Relaxed structures from a DFT study of a free-standing (111) film of 5 cation layers cut from monoclinic (P21/c) Hf0.5Zr0.5O2; Hf and Zr in alternate planes, with 1 × (O replaced by 2 Cl) on each face per 49 Å² cell

They can include metastable forms, forms that only their symmetry keeps from distorting, and reference structures, such as a clean host or a free molecule. Many lattices were held, and may come from another functional. Learned potentials proposed many of the starting structures, and made any amorphous part.

A film (4 Cl, 10 Hf, 38 O and 10 Zr atoms), relaxed in r2SCAN+rVV10:
62
Lattice="7.2949 0 0 -3.1298 6.7151 0 0 0 29.9" pbc="T T F"
Cl 3.882 4.352 6.987
Cl -0.495 1.701 7.796
O -1.202 6.158 8.254
O 1.549 5.481 8.483
O 3.445 2.01 8.82
Zr 4.964 0.615 9.224
Zr 1.704 1.1 9.189
Hf 3.166 4.204 9.26
Hf -0.223 4.807 9.4
O 1.251 3.263 9.733
O 5.203 4.117 9.859
O 3.21 6.06 10.275
O 0.117 6.631 10.352
O 5.47 1.62 10.933
O 1.1 1.007 11.192
O 3.225 3.482 11.356
O -0.184 4.407 11.572
Zr 5.213 3.421 11.867
Zr 1.372 2.986 12.006
Hf 6.522 0.239 12.146
Hf -0.496 6.498 12.345
O -2.388 5.536 12.622
O 1.523 6.471 12.767
O -0.499 2.18 13.009
O 2.447 1.559 13.256
O 1.795 3.955 13.78
O 4.663 3.264 13.987
O -0.427 5.671 14.264
O 3.449 6.675 14.417
Zr 1.574 5.699 14.809
Zr -2.333 5.204 14.854
Hf 6.206 2.049 15.049
Hf 2.823 2.551 15.01
O 4.322 1.097 15.434
O 0.919 2.067 15.562
O 3.117 4.475 15.897
O -1.269 3.783 16.087
O -1.917 6.182 16.609
O 0.974 5.551 16.866
O 6.264 1.263 17.053
O 2.864 2.237 17.229
Zr 0.979 1.254 17.513
Zr 4.39 0.797 17.707
Hf -0.881 4.758 17.858
Hf 2.565 4.317 17.991
O 0.658 3.363 18.304
O 4.56 4.27 18.476
O 2.516 0.011 18.684
O 2.351 6.118 18.907
O 0.368 1.096 19.528
O 4.593 1.677 19.58
O 2.591 3.632 19.977
O -0.788 4.522 20.145
Zr 0.735 2.943 20.524
Hf 5.949 0.418 20.601
Zr 4.614 3.543 20.624
Hf -1.251 6.623 20.639
O 4.308 5.762 21.072
O 6.233 2.249 21.398
O 1.736 1.587 21.596
Cl 0.974 6.088 21.999
Cl 3.881 3.427 22.913

A film (4 Cl, 10 Hf, 38 O and 10 Zr atoms), relaxed in r2SCAN+rVV10:
62
Lattice="7.2949 0 0 -3.1298 6.7151 0 0 0 29.6" pbc="T T F"
Cl -0.043 3.094 6.996
Cl -0.933 6.196 7.033
O 1.813 5.293 8.2
O -0.264 0.618 8.422
O 3.525 2.109 8.468
Zr 5.136 0.542 8.922
Zr 1.596 1.152 8.86
Hf -0.053 4.603 8.958
Hf 3.244 4.083 9.187
O 5.255 4.279 9.492
O 1.304 3.139 9.587
O -0.025 6.549 9.813
O 2.842 5.789 10.365
O 5.582 1.635 10.614
O 1.103 0.936 10.911
O 3.34 3.27 11.088
O -0.114 4.391 11.24
Zr 5.315 3.402 11.621
Zr 1.396 2.921 11.775
Hf 6.519 0.211 11.901
Hf -0.483 6.454 11.94
O -2.378 5.49 12.319
O 1.461 6.638 12.544
O -0.464 2.227 12.748
O 2.356 1.474 13.026
O 1.911 3.993 13.43
O 4.677 3.231 13.688
O -0.412 5.55 13.891
O 3.457 6.682 14.11
Zr -2.329 5.204 14.545
Zr 1.542 5.711 14.501
Hf 2.829 2.546 14.712
Hf 6.204 2.053 14.772
O 4.311 1.094 15.162
O 0.905 2.162 15.291
O 3.116 4.491 15.596
O -1.329 3.776 15.822
O -1.853 6.231 16.255
O 0.962 5.551 16.56
O 6.273 1.227 16.746
O 2.865 2.26 16.934
Zr 0.978 1.275 17.216
Zr 4.38 0.804 17.407
Hf -0.888 4.781 17.557
Hf 2.552 4.335 17.679
O 0.638 3.376 18.007
O 4.54 4.354 18.183
O 2.505 0.037 18.386
O 2.303 6.124 18.624
O 0.354 1.11 19.225
O 4.608 1.72 19.252
O 2.581 3.631 19.666
O -0.799 4.546 19.845
Zr 0.719 2.963 20.222
Hf 5.933 0.442 20.299
Zr 4.597 3.572 20.318
Hf -1.272 6.643 20.34
O 4.287 5.785 20.778
O 6.217 2.273 21.096
O 1.712 1.605 21.299
Cl 0.954 6.128 21.702
Cl 3.859 3.444 22.604

A film (4 Cl, 10 Hf, 38 O and 10 Zr atoms), relaxed in r2SCAN+rVV10:
62
Lattice="7.2949 0 0 -3.1298 6.7151 0 0 0 29.3" pbc="T T F"
Cl -0.068 3.08 6.989
Cl -0.922 6.195 7.014
O 1.812 5.284 8.184
O -0.26 0.595 8.409
O 3.526 2.104 8.448
Zr 1.597 1.145 8.84
Zr 5.136 0.535 8.904
Hf -0.054 4.597 8.945
Hf 3.246 4.075 9.17
O 5.253 4.282 9.477
O 1.303 3.131 9.568
O -0.024 6.546 9.796
O 2.831 5.777 10.355
O 5.591 1.635 10.592
O 1.106 0.931 10.894
O 3.343 3.25 11.069
O -0.112 4.386 11.221
Zr 5.313 3.398 11.615
Zr 1.396 2.917 11.757
Hf 6.521 0.21 11.876
Hf -0.487 6.448 11.92
O -2.377 5.486 12.298
O 1.454 6.648 12.524
O -0.456 2.226 12.732
O 2.333 1.459 13.03
O 1.93 3.994 13.401
O 4.679 3.232 13.672
O -0.409 5.517 13.866
O 3.461 6.683 14.068
Zr -2.333 5.218 14.529
Zr 1.542 5.712 14.463
Hf 2.824 2.545 14.7
Hf 6.239 2.047 14.763
O 4.315 1.1 15.151
O 0.906 2.227 15.325
O 3.103 4.512 15.577
O -1.397 3.754 15.83
O -1.809 6.287 16.208
O 0.941 5.516 16.513
O 6.338 1.107 16.663
O 2.856 2.292 16.93
Zr 4.393 0.838 17.348
Zr 0.969 1.31 17.311
Hf -0.905 4.84 17.475
Hf 2.471 4.352 17.609
O 0.598 3.395 18.004
O 4.454 4.478 18.136
O 2.514 0.092 18.36
O 2.275 6.122 18.597
O 4.991 1.965 18.871
O 0.543 1.219 19.466
O -0.822 4.641 19.648
O 2.531 3.517 19.727
Zr 4.542 3.69 20.075
Hf 5.829 0.499 20.267
Zr 0.541 3.18 20.31
Hf -1.07 6.6 20.403
O 3.946 0.345 20.781
O 4.261 5.698 20.776
O 5.987 2.436 21.042
Cl 1.561 1.621 22.204
Cl 0.227 4.724 22.311

A film (4 Cl, 10 Hf, 38 O and 10 Zr atoms), relaxed in r2SCAN+rVV10:
62
Lattice="7.2949 0 0 -3.1298 6.7151 0 0 0 29.2" pbc="T T F"
Cl -0.144 3.077 6.982
Cl -0.909 6.207 6.994
O 1.805 5.274 8.164
O -0.256 0.576 8.395
O 3.524 2.1 8.435
Zr 1.598 1.134 8.831
Zr 5.137 0.529 8.885
Hf -0.061 4.592 8.928
Hf 3.241 4.069 9.152
O 1.295 3.122 9.546
O 5.244 4.288 9.468
O -0.025 6.541 9.783
O 2.82 5.772 10.338
O 5.591 1.632 10.569
O 1.101 0.925 10.881
O 3.336 3.243 11.051
O -0.117 4.381 11.202
Zr 5.306 3.394 11.596
Zr 1.39 2.913 11.738
Hf 6.515 0.206 11.858
Hf -0.491 6.443 11.905
O -2.384 5.48 12.28
O 1.448 6.65 12.508
O -0.464 2.223 12.714
O 2.323 1.454 13.015
O 1.927 3.993 13.38
O 4.673 3.226 13.655
O -0.412 5.507 13.846
O 3.456 6.681 14.048
Zr 1.537 5.709 14.447
Zr -2.341 5.214 14.509
Hf 6.227 2.043 14.741
Hf 2.819 2.544 14.681
O 4.308 1.095 15.132
O 0.894 2.231 15.304
O 3.1 4.511 15.56
O -1.402 3.751 15.817
O -1.815 6.283 16.178
O 0.943 5.519 16.498
O 6.326 1.087 16.641
O 2.855 2.292 16.898
Zr 4.386 0.835 17.334
Zr 0.956 1.314 17.274
Hf -0.905 4.838 17.459
Hf 2.474 4.344 17.6
O 0.579 3.405 17.986
O 4.465 4.489 18.128
O 2.49 0.101 18.307
O 2.223 6.1 18.624
O 5.007 1.947 18.867
O 0.492 1.21 19.414
O 2.555 3.406 19.623
O -0.804 4.672 19.707
Zr 4.526 3.69 20.069
Hf 5.743 0.504 20.287
Zr 0.553 3.176 20.294
Hf -1.164 6.65 20.316
O 4.229 5.678 20.735
O 3.838 0.426 20.768
O 5.983 2.476 21.053
Cl 1.386 1.441 22.218
Cl 1.1 4.623 22.19

A film (4 Cl, 10 Hf, 38 O and 10 Zr atoms), relaxed in r2SCAN+rVV10:
62
Lattice="7.2949 0 0 -3.1298 6.7151 0 0 0 29.6" pbc="T T F"
Cl -0.122 3.085 7.003
Cl -0.915 6.206 7.021
O 1.81 5.281 8.189
O -0.254 0.589 8.417
O 3.526 2.106 8.457
Zr 5.141 0.535 8.911
Zr 1.601 1.14 8.856
Hf -0.055 4.598 8.951
Hf 3.245 4.076 9.177
O 5.251 4.285 9.492
O 1.301 3.129 9.572
O -0.021 6.547 9.807
O 2.831 5.781 10.36
O 5.589 1.633 10.597
O 1.103 0.929 10.905
O 3.34 3.259 11.076
O -0.113 4.386 11.229
Zr 5.314 3.398 11.61
Zr 1.395 2.916 11.762
Hf 6.519 0.207 11.891
Hf -0.483 6.449 11.933
O -2.379 5.484 12.31
O 1.459 6.641 12.537
O -0.466 2.224 12.736
O 2.351 1.469 13.018
O 1.913 3.991 13.416
O 4.675 3.227 13.678
O -0.412 5.542 13.881
O 3.457 6.679 14.099
Zr -2.331 5.2 14.536
Zr 1.541 5.708 14.489
Hf 2.828 2.543 14.701
Hf 6.202 2.05 14.761
O 4.309 1.091 15.153
O 0.902 2.163 15.281
O 3.115 4.489 15.585
O -1.334 3.771 15.814
O -1.851 6.229 16.243
O 0.961 5.547 16.549
O 6.272 1.222 16.735
O 2.863 2.258 16.924
Zr 0.976 1.272 17.203
Zr 4.377 0.801 17.397
Hf -0.89 4.777 17.547
Hf 2.55 4.332 17.669
O 0.636 3.373 17.998
O 4.538 4.356 18.174
O 2.504 0.035 18.374
O 2.299 6.121 18.615
O 0.352 1.106 19.213
O 4.609 1.72 19.24
O 2.58 3.629 19.657
O -0.8 4.544 19.836
Zr 0.717 2.959 20.211
Hf 5.931 0.439 20.289
Zr 4.595 3.57 20.311
Hf -1.274 6.639 20.328
O 4.285 5.783 20.768
O 6.216 2.27 21.086
O 1.713 1.602 21.286
Cl 0.952 6.129 21.692
Cl 3.858 3.442 22.597
